Relaxed structures from a DFT study of a vacancy of W beside O on Se's site in free-standing monolayer 2H-WSe2

They can include metastable forms and reference structures, such as a clean host or a free molecule. Learned potentials proposed many of the starting structures, and made any amorphous part.

A slab (OSe71W35, charge +2), relaxed in r2SCAN+rVV10:
107
Lattice="19.7951 0 0 -9.8975 17.143 0 0 0 19" pbc="T T F"
Se -0.001 2.097 7.662
Se -1.679 4.861 7.88
Se 1.679 4.859 7.881
Se -3.312 7.649 7.949
Se 3.311 7.648 7.949
Se 0 7.685 7.922
Se -6.575 13.302 7.937
Se 6.573 13.3 7.932
Se 4.961 16.176 7.945
Se 3.221 1.89 7.962
Se 6.569 1.903 7.979
Se 9.897 1.907 7.981
Se 13.225 1.904 7.975
Se 16.573 1.892 7.957
Se 8.245 4.744 7.982
Se 11.549 4.745 7.981
Se 4.948 4.75 7.956
Se 14.846 4.751 7.955
Se 6.598 7.599 7.969
Se 9.897 7.594 7.982
Se 13.197 7.6 7.97
Se 8.248 10.445 7.976
Se 11.548 10.446 7.977
Se -4.954 10.475 7.975
Se -1.654 10.506 7.956
Se 1.652 10.506 7.955
Se 4.953 10.474 7.973
Se -3.304 13.343 7.978
Se 3.302 13.342 7.974
Se 9.899 13.305 7.965
Se -0.001 13.354 7.969
Se -4.961 16.176 7.95
Se -1.658 16.203 7.98
Se 1.655 16.203 7.978
Se -8.356 16.174 8.091
Se 8.354 16.168 8.083
W -1.486 2.956 9.5
W 1.487 2.957 9.504
W 6.565 0.002 9.642
W 9.897 0.009 9.645
W 13.229 0.002 9.637
W 8.231 2.843 9.649
W 11.564 2.843 9.647
W 4.889 2.851 9.626
W 14.904 2.851 9.624
W -3.305 5.733 9.605
W 3.305 5.732 9.605
W 6.586 5.699 9.64
W 9.897 5.692 9.649
W 13.209 5.699 9.639
W 0 5.764 9.559
W 8.239 8.547 9.644
W 11.556 8.547 9.645
W -1.652 8.597 9.613
W 1.651 8.597 9.613
W 4.954 8.565 9.635
W 14.84 8.565 9.636
W -3.3 11.433 9.636
W 0 11.446 9.63
W 3.3 11.433 9.634
W 6.61 11.424 9.64
W 9.897 11.406 9.641
W 13.184 11.424 9.642
W 8.198 14.19 9.627
W 11.596 14.19 9.633
W -4.978 14.289 9.637
W -1.652 14.298 9.641
W 1.651 14.298 9.639
W 4.977 14.289 9.632
W -6.61 17.096 9.624
W 6.61 17.096 9.618
O 0.001 2.23 10.528
Se 8.382 16.203 11.148
Se 3.112 1.909 11.221
Se 16.682 1.909 11.217
Se -1.611 4.784 11.241
Se 1.611 4.786 11.242
Se -8.386 16.202 11.152
Se 6.544 1.907 11.303
Se 9.898 1.905 11.315
Se 13.251 1.906 11.3
Se 4.913 4.748 11.294
Se 8.236 4.746 11.312
Se 11.559 4.746 11.311
Se 14.882 4.747 11.293
Se -3.288 7.624 11.288
Se 0 7.633 11.266
Se 3.287 7.625 11.287
Se 6.587 7.598 11.312
Se 9.897 7.597 11.311
Se 13.208 7.597 11.312
Se 8.246 10.45 11.309
Se 11.547 10.449 11.31
Se -4.949 10.469 11.302
Se -1.647 10.485 11.298
Se 1.647 10.485 11.297
Se 4.948 10.47 11.3
Se -6.578 13.311 11.338
Se -3.306 13.34 11.3
Se 0.001 13.344 11.306
Se 3.307 13.341 11.297
Se 6.578 13.313 11.334
Se 9.895 13.315 11.296
Se -4.979 16.185 11.319
Se -1.662 16.201 11.307
Se 1.664 16.201 11.305
Se 4.979 16.185 11.312

A slab (OSe71W35, charge +2, net moment 2 μB), relaxed in r2SCAN+rVV10:
107
Lattice="19.7951 0 0 -9.8975 17.143 0 0 0 19" pbc="T T F"
Se -0.001 1.982 7.715
Se 6.578 1.912 7.946
Se 9.897 1.915 7.95
Se 13.217 1.912 7.946
Se -1.667 4.812 7.866
Se 1.668 4.812 7.865
Se 4.95 4.752 7.934
Se 14.844 4.751 7.933
Se -3.309 7.627 7.916
Se 3.309 7.628 7.917
Se 6.6 7.605 7.936
Se 9.896 7.606 7.943
Se 13.195 7.605 7.934
Se 0 7.653 7.898
Se -4.946 10.466 7.926
Se -1.648 10.488 7.916
Se 1.648 10.488 7.917
Se 4.945 10.467 7.93
Se 8.247 10.46 7.927
Se 11.546 10.459 7.925
Se -6.554 13.301 7.889
Se -3.29 13.334 7.927
Se -0.001 13.345 7.927
Se 3.289 13.334 7.928
Se 6.551 13.298 7.895
Se 9.897 13.336 7.905
Se -8.221 16.156 7.934
Se -4.926 16.186 7.905
Se -1.645 16.202 7.94
Se 1.645 16.201 7.941
Se 4.928 16.186 7.91
Se 3.238 1.9 7.953
Se 16.559 1.896 7.956
Se 8.248 4.754 7.952
Se 11.547 4.753 7.951
Se 8.238 16.159 7.953
W -1.499 2.933 9.521
W 1.5 2.933 9.52
W 0.001 5.73 9.541
W 6.59 0.005 9.605
W 9.897 0.012 9.611
W 13.202 0.006 9.606
W 4.909 2.855 9.606
W 8.234 2.851 9.619
W 11.56 2.85 9.618
W 14.887 2.854 9.606
W -3.299 5.719 9.582
W 3.298 5.719 9.583
W 6.589 5.707 9.611
W 9.898 5.709 9.616
W 13.205 5.708 9.609
W -1.655 8.581 9.579
W 1.653 8.58 9.58
W 4.95 8.565 9.597
W 8.242 8.565 9.605
W 11.552 8.564 9.603
W 14.846 8.565 9.594
W -3.296 11.425 9.591
W 0 11.436 9.59
W 3.293 11.426 9.593
W 6.601 11.42 9.592
W 9.897 11.433 9.583
W 13.194 11.422 9.588
W -8.189 14.244 9.553
W 8.188 14.246 9.554
W -4.951 14.29 9.584
W -1.648 14.29 9.598
W 1.647 14.289 9.599
W 4.948 14.288 9.588
W -6.57 17.093 9.593
W 6.571 17.092 9.602
O 0.001 2.217 10.54
Se -8.323 16.232 11.102
Se 8.303 16.229 11.127
Se 3.147 1.903 11.214
Se 16.647 1.905 11.216
Se -1.615 4.777 11.237
Se 1.615 4.777 11.238
Se -0.001 7.623 11.232
Se 9.897 13.371 11.215
Se 6.56 1.906 11.278
Se 9.897 1.909 11.285
Se 13.234 1.906 11.278
Se 4.922 4.757 11.271
Se 8.241 4.758 11.282
Se 11.555 4.758 11.281
Se 14.872 4.758 11.269
Se -3.29 7.617 11.255
Se 3.29 7.618 11.257
Se 6.592 7.614 11.275
Se 9.898 7.619 11.274
Se 13.203 7.615 11.273
Se -4.948 10.475 11.258
Se -1.647 10.476 11.256
Se 1.645 10.475 11.257
Se 4.946 10.474 11.26
Se 8.254 10.478 11.261
Se 11.543 10.478 11.258
Se -6.583 13.327 11.263
Se -3.301 13.33 11.256
Se -0.001 13.335 11.265
Se 3.299 13.33 11.26
Se 6.584 13.328 11.267
Se -4.939 16.177 11.275
Se -1.652 16.193 11.271
Se 1.649 16.193 11.271
Se 4.932 16.177 11.278

A slab (OSe71W35, net moment 2 μB), relaxed in r2SCAN+rVV10:
107
Lattice="19.7951 0 0 -9.8975 17.143 0 0 0 19" pbc="T T F"
Se 0 2.118 7.664
Se -1.682 4.862 7.894
Se 1.681 4.862 7.895
Se 0 7.69 7.934
Se 3.221 1.883 7.978
Se 6.57 1.902 8
Se 9.897 1.906 8.009
Se 13.224 1.902 7.998
Se 16.574 1.883 7.974
Se 4.948 4.75 7.977
Se 8.245 4.746 8.008
Se 11.549 4.747 8.007
Se 14.846 4.749 7.976
Se 6.6 7.605 7.998
Se 9.897 7.597 8.006
Se 13.194 7.604 7.998
Se -3.314 7.652 7.966
Se 3.313 7.653 7.967
Se -4.953 10.478 7.992
Se -1.655 10.509 7.978
Se 1.653 10.509 7.978
Se 4.952 10.478 7.991
Se 8.245 10.45 8.001
Se 11.549 10.45 8.002
Se -6.592 13.312 7.984
Se -3.303 13.343 7.996
Se 3.301 13.342 7.995
Se 6.59 13.311 7.983
Se 9.898 13.296 7.986
Se -0.001 13.355 7.993
Se -4.956 16.176 7.981
Se -1.655 16.201 8.003
Se 1.653 16.201 8.003
Se 4.953 16.176 7.977
Se 8.321 16.171 8.039
Se -8.327 16.176 8.051
W -1.488 2.95 9.504
W 1.487 2.951 9.508
W 4.888 2.848 9.642
W 14.907 2.846 9.639
W -3.304 5.739 9.62
W 3.304 5.739 9.621
W 0 5.771 9.567
W -1.651 8.595 9.628
W 1.649 8.596 9.629
W -0.001 11.447 9.65
W -6.638 17.075 9.638
W 6.638 17.075 9.633
W 6.575 0.002 9.661
W 9.897 0.005 9.67
W 13.219 0.002 9.66
W 8.23 2.845 9.671
W 11.565 2.845 9.67
W 6.583 5.698 9.661
W 9.897 5.697 9.673
W 13.211 5.698 9.66
W 11.55 8.55 9.669
W -4.949 8.573 9.655
W 4.948 8.573 9.655
W 8.245 8.55 9.669
W -3.304 11.435 9.656
W 3.302 11.435 9.656
W 6.597 11.415 9.663
W 9.897 11.402 9.665
W 13.197 11.415 9.663
W 8.246 14.231 9.651
W 11.548 14.231 9.655
W -4.96 14.286 9.659
W -1.653 14.294 9.663
W 1.652 14.294 9.662
W 4.958 14.286 9.656
O -0.001 2.234 10.533
Se 3.102 1.905 11.226
Se 16.693 1.903 11.222
Se -1.61 4.783 11.245
Se 1.609 4.785 11.246
Se -8.334 16.201 11.244
Se 8.338 16.205 11.234
Se 6.539 1.907 11.32
Se 9.898 1.905 11.334
Se 13.257 1.906 11.319
Se 4.907 4.746 11.308
Se 8.233 4.748 11.332
Se 11.562 4.748 11.331
Se 14.887 4.744 11.306
Se -3.285 7.624 11.303
Se -0.001 7.631 11.278
Se 3.284 7.625 11.303
Se 6.585 7.602 11.327
Se 9.897 7.6 11.336
Se 13.21 7.601 11.327
Se -4.945 10.471 11.326
Se -1.648 10.483 11.312
Se 1.646 10.484 11.312
Se 4.944 10.472 11.326
Se 8.243 10.455 11.331
Se 11.551 10.455 11.331
Se -6.595 13.321 11.335
Se -3.305 13.338 11.324
Se 0 13.342 11.325
Se 3.305 13.338 11.323
Se 6.594 13.323 11.332
Se 9.896 13.308 11.326
Se -4.977 16.189 11.326
Se -1.662 16.199 11.328
Se 1.662 16.199 11.327
Se 4.978 16.189 11.322

A slab (OSe71W35), relaxed in r2SCAN+rVV10:
107
Lattice="19.7951 0 0 -9.8975 17.143 0 0 0 19" pbc="T T F"
Se -0.032 2.081 7.664
Se -8.182 16.148 7.845
Se 3.228 1.907 7.888
Se 6.581 1.904 7.948
Se -1.688 4.844 7.877
Se 4.949 4.757 7.931
Se 1.669 4.854 7.858
Se -3.31 7.639 7.931
Se 0.001 7.679 7.902
Se 3.314 7.652 7.932
Se -4.944 10.467 7.937
Se -1.645 10.498 7.934
Se 1.66 10.505 7.946
Se 11.538 10.455 7.948
Se -6.582 13.307 7.909
Se -3.282 13.332 7.935
Se -4.893 16.169 7.898
Se 9.901 1.908 7.972
Se 13.227 1.905 7.976
Se 16.58 1.867 8.007
Se 11.548 4.749 7.973
Se 14.846 4.741 7.957
Se 8.245 4.752 7.967
Se 6.599 7.613 7.963
Se 9.891 7.603 7.969
Se 13.192 7.602 7.955
Se 4.955 10.483 7.969
Se 8.239 10.466 7.972
Se 0.011 13.349 7.954
Se 3.308 13.344 7.973
Se 6.575 13.31 7.976
Se 9.894 13.329 7.954
Se -1.637 16.198 7.954
Se 1.659 16.2 7.971
Se 4.98 16.187 7.985
Se 8.383 16.18 8.11
W 1.484 2.935 9.462
W -1.492 2.956 9.514
W -0.004 5.763 9.539
W -6.624 17.067 9.485
W 6.59 0 9.609
W 9.897 0.004 9.631
W 13.207 0.005 9.637
W 4.885 2.842 9.58
W 8.228 2.848 9.627
W 11.561 2.849 9.639
W 14.895 2.85 9.635
W -3.306 5.737 9.597
W 3.3 5.733 9.578
W 6.582 5.701 9.621
W 9.894 5.702 9.635
W 13.206 5.704 9.627
W -4.949 8.57 9.609
W -1.65 8.591 9.592
W 1.651 8.591 9.595
W 4.948 8.571 9.625
W 8.243 8.56 9.635
W 11.549 8.559 9.623
W -3.297 11.431 9.603
W 0.001 11.44 9.612
W 3.301 11.434 9.63
W 6.599 11.419 9.647
W 9.9 11.418 9.623
W 13.2 11.411 9.597
W -8.207 14.244 9.605
W -4.947 14.279 9.582
W -1.648 14.291 9.614
W 1.652 14.292 9.632
W 8.23 14.258 9.615
W 4.949 14.286 9.652
W 6.622 17.077 9.705
O 0 2.24 10.524
Se 3.094 1.867 11.136
Se -8.401 16.188 11.071
Se 16.667 1.933 11.25
Se -1.61 4.798 11.236
Se 1.614 4.769 11.205
Se 0 7.629 11.245
Se -5.002 16.192 11.235
Se 6.531 1.904 11.269
Se 9.888 1.906 11.296
Se 13.235 1.908 11.3
Se 4.903 4.732 11.258
Se 8.229 4.75 11.292
Se 11.554 4.756 11.298
Se 14.875 4.759 11.286
Se -3.289 7.631 11.268
Se 3.283 7.615 11.268
Se 6.586 7.601 11.293
Se 9.899 7.608 11.296
Se 13.206 7.613 11.286
Se -4.944 10.475 11.27
Se -1.651 10.482 11.27
Se 1.642 10.477 11.28
Se 4.942 10.467 11.301
Se 8.257 10.465 11.302
Se 11.558 10.47 11.28
Se -6.57 13.307 11.263
Se -3.308 13.338 11.266
Se -0.007 13.337 11.286
Se 3.292 13.331 11.305
Se 6.6 13.334 11.319
Se 9.911 13.342 11.271
Se -1.666 16.194 11.283
Se 1.647 16.196 11.298
Se 4.92 16.183 11.327
Se 8.218 16.214 11.336

A slab (OSe71W35, net moment 4 μB), relaxed in r2SCAN+rVV10:
107
Lattice="19.7951 0 0 -9.8975 17.143 0 0 0 19" pbc="T T F"
Se -0.018 1.997 7.689
Se 16.522 1.909 7.94
Se 4.951 4.749 7.948
Se -1.674 4.811 7.878
Se 1.667 4.806 7.877
Se 14.835 4.76 7.948
Se -3.309 7.632 7.935
Se 3.307 7.63 7.935
Se -0.001 7.657 7.908
Se -1.649 10.491 7.943
Se 1.651 10.492 7.941
Se -6.565 13.313 7.934
Se 6.575 13.322 7.931
Se -4.913 16.173 7.94
Se 4.924 16.183 7.934
Se 3.235 1.888 7.97
Se 6.577 1.906 7.976
Se 9.893 1.91 7.979
Se 13.204 1.911 7.973
Se 8.245 4.752 7.978
Se 11.542 4.755 7.976
Se 6.6 7.609 7.961
Se 9.895 7.609 7.971
Se 13.191 7.612 7.963
Se -4.946 10.471 7.955
Se 4.949 10.474 7.953
Se 8.249 10.467 7.963
Se 11.547 10.467 7.964
Se -3.288 13.334 7.962
Se 0.002 13.345 7.956
Se 3.293 13.339 7.959
Se 9.898 13.336 7.964
Se -8.239 16.179 8.022
Se -1.644 16.2 7.973
Se 1.645 16.201 7.969
Se 8.252 16.194 8.005
W -1.534 2.906 9.508
W 1.478 2.916 9.524
W -0.001 5.739 9.548
W 6.593 -0.001 9.637
W 9.899 0.007 9.641
W 13.202 0 9.63
W 4.9 2.858 9.621
W 8.233 2.851 9.644
W 11.552 2.854 9.643
W 14.883 2.865 9.616
W -3.304 5.723 9.593
W 3.3 5.717 9.592
W 6.584 5.706 9.629
W 9.894 5.709 9.641
W 13.202 5.709 9.63
W -4.945 8.567 9.618
W -1.649 8.578 9.596
W 1.647 8.579 9.595
W 4.945 8.568 9.616
W 8.243 8.564 9.631
W 11.548 8.565 9.632
W -6.59 11.421 9.624
W -3.295 11.424 9.62
W 0.002 11.435 9.614
W 3.298 11.427 9.616
W 6.593 11.428 9.62
W 9.898 11.426 9.626
W -8.195 14.226 9.62
W 8.205 14.24 9.613
W -4.942 14.283 9.625
W -1.643 14.288 9.63
W 1.647 14.292 9.627
W 4.952 14.29 9.617
W -6.554 17.088 9.613
W 6.559 17.132 9.596
O 0.001 2.153 10.492
Se -8.296 16.21 11.144
Se 8.322 16.238 11.122
Se 3.136 1.901 11.222
Se 16.633 1.912 11.225
Se -1.615 4.757 11.23
Se 1.609 4.766 11.235
Se -0.001 7.616 11.247
Se 6.552 1.909 11.297
Se 9.895 1.908 11.309
Se 13.234 1.91 11.292
Se 4.914 4.755 11.284
Se 8.234 4.76 11.302
Se 11.553 4.761 11.303
Se 14.873 4.761 11.283
Se -3.285 7.613 11.271
Se 3.283 7.613 11.267
Se 6.586 7.614 11.291
Se 9.895 7.617 11.299
Se 13.205 7.615 11.292
Se -4.94 10.467 11.288
Se -1.643 10.47 11.276
Se 1.648 10.471 11.275
Se 4.944 10.471 11.283
Se 8.244 10.475 11.289
Se 11.55 10.474 11.291
Se -6.57 13.314 11.308
Se -3.291 13.325 11.288
Se 0.004 13.33 11.292
Se 3.3 13.332 11.282
Se 6.579 13.327 11.3
Se 9.894 13.348 11.279
Se -4.937 16.175 11.311
Se -1.649 16.192 11.301
Se 1.656 16.193 11.299
Se 4.956 16.188 11.295

A slab (OSe71W35, charge +1, net moment 1 μB), relaxed in r2SCAN+rVV10:
107
Lattice="19.7951 0 0 -9.8975 17.143 0 0 0 19" pbc="T T F"
Se 0 2.014 7.708
Se 3.23 1.898 7.949
Se -1.674 4.832 7.877
Se 1.673 4.834 7.876
Se 4.95 4.754 7.939
Se 14.845 4.752 7.939
Se -3.309 7.638 7.928
Se 3.309 7.639 7.93
Se 13.194 7.605 7.948
Se 0 7.667 7.904
Se -4.946 10.469 7.941
Se -1.65 10.496 7.931
Se 1.651 10.496 7.933
Se 4.946 10.47 7.946
Se 8.244 10.457 7.944
Se 11.547 10.457 7.942
Se -6.56 13.297 7.907
Se -3.291 13.337 7.941
Se 0.001 13.347 7.943
Se 3.292 13.337 7.945
Se 6.558 13.296 7.915
Se 9.896 13.331 7.925
Se -4.933 16.182 7.922
Se 4.938 16.182 7.93
Se 6.576 1.911 7.955
Se 9.898 1.912 7.962
Se 13.219 1.91 7.956
Se 16.567 1.894 7.956
Se 8.246 4.753 7.963
Se 11.548 4.752 7.962
Se 6.599 7.606 7.951
Se 9.896 7.603 7.959
Se -8.247 16.154 7.95
Se -1.647 16.202 7.951
Se 1.648 16.201 7.953
Se 8.27 16.159 7.98
W -1.49 2.935 9.511
W 1.49 2.935 9.509
W 0 5.754 9.549
W 6.588 0.004 9.611
W 9.897 0.008 9.622
W 13.206 0.004 9.614
W 4.899 2.854 9.608
W 8.234 2.85 9.627
W 11.561 2.85 9.627
W 14.895 2.854 9.61
W -3.304 5.728 9.587
W 3.304 5.728 9.588
W 6.587 5.705 9.62
W 9.897 5.704 9.628
W 13.207 5.705 9.619
W -1.65 8.588 9.59
W 1.649 8.588 9.591
W 4.95 8.568 9.613
W 8.243 8.562 9.619
W 11.552 8.561 9.617
W 14.844 8.568 9.609
W -3.298 11.431 9.604
W -0.001 11.439 9.604
W 3.297 11.431 9.609
W 6.599 11.42 9.61
W 9.897 11.423 9.6
W 13.195 11.42 9.603
W -8.191 14.248 9.57
W 8.191 14.248 9.574
W -4.954 14.284 9.598
W -1.648 14.293 9.612
W 1.648 14.293 9.614
W 4.952 14.284 9.606
W -6.599 17.091 9.591
W 6.6 17.09 9.606
O 0 2.239 10.554
Se -8.321 16.213 11.15
Se 3.133 1.902 11.205
Se 16.659 1.907 11.211
Se -1.615 4.782 11.233
Se 1.614 4.781 11.232
Se -0.001 7.629 11.246
Se 9.899 13.36 11.227
Se 8.298 16.208 11.183
Se 6.553 1.906 11.28
Se 9.897 1.907 11.292
Se 13.241 1.907 11.281
Se 4.917 4.752 11.275
Se 8.238 4.755 11.291
Se 11.557 4.755 11.29
Se 14.877 4.753 11.274
Se -3.289 7.623 11.264
Se 3.287 7.622 11.266
Se 6.591 7.61 11.286
Se 9.898 7.613 11.286
Se 13.204 7.611 11.284
Se -4.947 10.474 11.271
Se -1.648 10.481 11.268
Se 1.645 10.48 11.27
Se 4.945 10.473 11.276
Se 8.252 10.474 11.277
Se 11.544 10.474 11.273
Se -6.584 13.323 11.277
Se -3.302 13.336 11.27
Se -0.002 13.338 11.278
Se 3.299 13.335 11.275
Se 6.584 13.325 11.284
Se -4.955 16.182 11.275
Se -1.656 16.196 11.281
Se 1.654 16.196 11.283
Se 4.949 16.182 11.282

A slab (OSe71W35, charge +1, net moment 3 μB), relaxed in r2SCAN+rVV10:
107
Lattice="19.7951 0 0 -9.8975 17.143 0 0 0 19" pbc="T T F"
Se -0.001 2.051 7.689
Se -1.673 4.828 7.876
Se 1.672 4.827 7.877
Se -3.312 7.635 7.939
Se 3.311 7.635 7.939
Se -0.001 7.665 7.916
Se -1.652 10.496 7.945
Se 1.651 10.496 7.944
Se -6.576 13.315 7.937
Se 6.576 13.315 7.936
Se 9.898 13.306 7.936
Se -4.933 16.182 7.939
Se 4.933 16.183 7.938
Se 3.233 1.893 7.969
Se 6.577 1.908 7.975
Se 9.897 1.91 7.98
Se 13.217 1.908 7.974
Se 16.56 1.894 7.968
Se 4.951 4.748 7.956
Se 14.843 4.748 7.956
Se 8.247 4.75 7.979
Se 11.547 4.75 7.979
Se 6.6 7.605 7.963
Se 9.897 7.602 7.972
Se 13.194 7.605 7.963
Se -4.949 10.472 7.955
Se 4.949 10.472 7.955
Se 8.246 10.455 7.961
Se 11.548 10.455 7.961
Se -3.295 13.338 7.96
Se 0 13.349 7.958
Se 3.295 13.338 7.959
Se -8.264 16.173 7.986
Se -1.649 16.201 7.973
Se 1.648 16.202 7.973
Se 8.261 16.172 7.983
W -1.504 2.943 9.522
W 1.502 2.944 9.523
W 6.585 0.004 9.636
W 9.897 0.008 9.641
W 13.21 0.004 9.635
W 8.234 2.849 9.646
W 11.561 2.849 9.645
W 4.901 2.851 9.626
W 14.893 2.851 9.625
W -3.3 5.723 9.601
W 0 5.74 9.552
W 3.299 5.723 9.6
W 6.587 5.704 9.634
W 9.897 5.705 9.643
W 13.208 5.704 9.634
W -1.653 8.585 9.601
W 1.653 8.584 9.601
W 4.948 8.569 9.62
W 8.244 8.557 9.633
W 11.55 8.557 9.633
W 14.846 8.569 9.621
W -3.3 11.428 9.621
W 0 11.438 9.617
W 3.299 11.428 9.62
W 6.597 11.42 9.621
W 9.897 11.418 9.621
W 13.198 11.42 9.622
W 8.239 14.233 9.6
W 11.556 14.233 9.601
W -4.952 14.292 9.619
W -1.65 14.29 9.63
W 1.649 14.29 9.629
W 4.951 14.292 9.619
W -6.59 17.084 9.615
W 6.59 17.085 9.614
O 0 2.21 10.522
Se -8.337 16.235 11.138
Se 8.34 16.237 11.135
Se 3.129 1.905 11.225
Se 16.665 1.905 11.225
Se -1.612 4.779 11.246
Se 1.611 4.78 11.246
Se 6.553 1.907 11.302
Se 9.897 1.907 11.311
Se 13.241 1.907 11.301
Se 4.916 4.754 11.289
Se 8.237 4.756 11.306
Se 11.557 4.756 11.306
Se 14.878 4.753 11.288
Se -3.288 7.619 11.277
Se 0 7.624 11.25
Se 3.288 7.619 11.276
Se 6.588 7.611 11.297
Se 9.897 7.612 11.303
Se 13.206 7.611 11.297
Se -4.947 10.474 11.289
Se -1.648 10.477 11.281
Se 1.647 10.477 11.28
Se 4.946 10.474 11.289
Se 8.245 10.468 11.291
Se 11.549 10.468 11.291
Se -6.595 13.329 11.291
Se -3.303 13.331 11.288
Se 0 13.335 11.294
Se 3.303 13.331 11.287
Se 6.594 13.33 11.291
Se 9.897 13.332 11.281
Se -4.952 16.182 11.304
Se -1.655 16.194 11.3
Se 1.655 16.194 11.299
Se 4.952 16.182 11.303

A slab (OSe71W35, charge +1, net moment 3 μB), relaxed in HSE06:
107
Lattice="19.7233 0 0 -9.8616 17.0809 0 0 0 19" pbc="T T F"
Se 0 2.079 7.678
Se -1.672 4.829 7.876
Se 1.673 4.829 7.876
Se -3.301 7.615 7.946
Se 0 7.648 7.916
Se 3.301 7.614 7.946
Se -6.548 13.266 7.949
Se 6.548 13.265 7.947
Se -4.889 16.114 7.938
Se 4.889 16.114 7.937
Se 3.229 1.888 7.969
Se 6.561 1.903 7.981
Se 9.862 1.905 7.986
Se 13.163 1.903 7.981
Se 16.494 1.889 7.968
Se 4.938 4.737 7.955
Se 8.219 4.737 7.985
Se 11.504 4.737 7.985
Se 14.786 4.738 7.955
Se 6.579 7.581 7.972
Se 9.862 7.577 7.981
Se 13.145 7.581 7.972
Se -4.931 10.436 7.965
Se 4.931 10.435 7.965
Se 8.216 10.419 7.978
Se 11.508 10.419 7.978
Se -1.646 10.462 7.953
Se 1.645 10.462 7.953
Se -3.28 13.289 7.974
Se 0 13.301 7.967
Se 3.28 13.288 7.974
Se 9.862 13.259 7.966
Se -1.638 16.144 7.982
Se 1.638 16.144 7.982
Se -8.229 16.133 8.074
Se 8.225 16.131 8.069
W -1.494 2.95 9.508
W 1.494 2.95 9.509
W 6.566 0.003 9.64
W 9.862 0.012 9.647
W 13.157 0.003 9.639
W 8.208 2.842 9.648
W 11.515 2.842 9.648
W 14.834 2.85 9.623
W 4.89 2.85 9.623
W -3.292 5.706 9.598
W 0 5.734 9.55
W 3.292 5.706 9.598
W 6.563 5.686 9.636
W 9.862 5.686 9.648
W 13.16 5.686 9.636
W -4.932 8.54 9.627
W 4.932 8.54 9.627
W 8.215 8.526 9.641
W 11.509 8.526 9.641
W -1.644 8.557 9.603
W 1.644 8.557 9.603
W -6.566 11.379 9.634
W -3.287 11.385 9.628
W 0 11.399 9.623
W 3.287 11.385 9.628
W 6.566 11.379 9.633
W 9.862 11.371 9.638
W -4.931 14.241 9.632
W -1.638 14.24 9.637
W 1.638 14.24 9.637
W 4.931 14.241 9.631
W 8.188 14.151 9.628
W 11.535 14.151 9.629
W -6.506 17.024 9.617
W 6.506 17.024 9.615
O 0 2.222 10.513
Se -8.275 16.165 11.119
Se 8.277 16.167 11.115
Se 3.124 1.905 11.211
Se 16.599 1.905 11.21
Se -1.606 4.769 11.237
Se 1.607 4.77 11.237
Se 6.533 1.906 11.298
Se 9.862 1.904 11.313
Se 13.191 1.906 11.297
Se 4.9 4.739 11.286
Se 8.207 4.742 11.306
Se 11.516 4.742 11.306
Se 14.823 4.738 11.286
Se -3.274 7.593 11.274
Se 0 7.599 11.251
Se 3.275 7.593 11.273
Se 6.564 7.582 11.3
Se 9.862 7.583 11.307
Se 13.16 7.582 11.3
Se -4.924 10.43 11.296
Se -1.639 10.438 11.283
Se 1.64 10.438 11.283
Se 4.924 10.43 11.295
Se 8.211 10.425 11.299
Se 11.512 10.425 11.299
Se -6.551 13.269 11.313
Se -3.284 13.282 11.292
Se 0 13.286 11.299
Se 3.284 13.282 11.291
Se 6.551 13.269 11.312
Se 9.861 13.271 11.3
Se -4.913 16.12 11.322
Se -1.645 16.138 11.303
Se 1.645 16.138 11.303
Se 4.914 16.12 11.32

A slab (OSe71W35, charge +1, net moment 1 μB), relaxed in HSE06:
107
Lattice="19.7233 0 0 -9.8616 17.0809 0 0 0 19" pbc="T T F"
Se 0 2.041 7.708
Se 4.931 4.738 7.945
Se 14.792 4.737 7.945
Se -1.669 4.826 7.88
Se 1.669 4.827 7.879
Se -3.298 7.614 7.935
Se 0 7.647 7.909
Se 3.298 7.615 7.936
Se -4.928 10.432 7.95
Se -1.644 10.461 7.938
Se 1.644 10.461 7.938
Se -6.53 13.247 7.914
Se 6.529 13.246 7.917
Se 0 13.301 7.949
Se 9.861 13.284 7.941
Se -4.914 16.121 7.931
Se 4.916 16.121 7.934
Se 3.215 1.887 7.962
Se 6.552 1.905 7.963
Se 9.862 1.907 7.968
Se 13.172 1.904 7.964
Se 16.509 1.885 7.966
Se 8.217 4.737 7.968
Se 11.507 4.737 7.969
Se 6.576 7.58 7.956
Se 9.861 7.577 7.965
Se 13.147 7.579 7.956
Se 4.928 10.432 7.951
Se 8.215 10.421 7.951
Se 11.507 10.42 7.95
Se -3.278 13.29 7.951
Se 3.278 13.29 7.952
Se -8.224 16.093 7.98
Se -1.641 16.145 7.959
Se 1.641 16.145 7.959
Se 8.231 16.095 7.992
W -1.485 2.942 9.512
W 1.485 2.942 9.511
W 6.563 0.003 9.617
W 9.861 0.01 9.625
W 13.16 0.003 9.618
W 4.881 2.848 9.612
W 8.205 2.841 9.63
W 11.519 2.841 9.63
W 14.842 2.848 9.613
W -3.292 5.711 9.591
W 0 5.741 9.55
W 3.292 5.711 9.591
W 6.563 5.685 9.622
W 9.862 5.685 9.63
W 13.16 5.685 9.622
W 4.933 8.538 9.614
W 8.213 8.531 9.622
W 11.51 8.531 9.621
W 14.79 8.538 9.613
W -1.644 8.561 9.593
W 1.644 8.56 9.594
W -3.285 11.39 9.61
W 0 11.4 9.607
W 3.285 11.39 9.611
W 6.574 11.38 9.613
W 9.861 11.377 9.605
W 13.149 11.381 9.61
W -8.146 14.188 9.58
W -4.934 14.232 9.607
W -1.64 14.243 9.616
W 1.64 14.243 9.617
W 4.934 14.232 9.609
W 8.146 14.189 9.581
W -6.563 17.022 9.605
W 6.563 17.021 9.612
O 0 2.246 10.548
Se 3.122 1.898 11.205
Se 16.601 1.9 11.208
Se -1.609 4.775 11.234
Se 1.609 4.774 11.233
Se 0 7.607 11.246
Se 9.862 13.311 11.226
Se -8.272 16.141 11.167
Se 8.262 16.138 11.182
Se 6.529 1.902 11.279
Se 9.861 1.902 11.292
Se 13.194 1.902 11.28
Se 4.9 4.738 11.274
Se 8.208 4.739 11.289
Se 11.515 4.739 11.289
Se 14.823 4.738 11.275
Se -3.276 7.598 11.264
Se 3.276 7.598 11.264
Se 6.567 7.584 11.285
Se 9.862 7.586 11.286
Se 13.156 7.584 11.284
Se -4.927 10.435 11.273
Se -1.641 10.445 11.269
Se 1.64 10.444 11.27
Se 4.926 10.435 11.275
Se 8.221 10.435 11.277
Se 11.503 10.435 11.276
Se -6.553 13.272 11.287
Se -3.286 13.287 11.272
Se -0.001 13.291 11.279
Se 3.285 13.287 11.274
Se 6.553 13.272 11.289
Se -4.928 16.12 11.285
Se -1.648 16.139 11.281
Se 1.647 16.139 11.282
Se 4.925 16.12 11.288
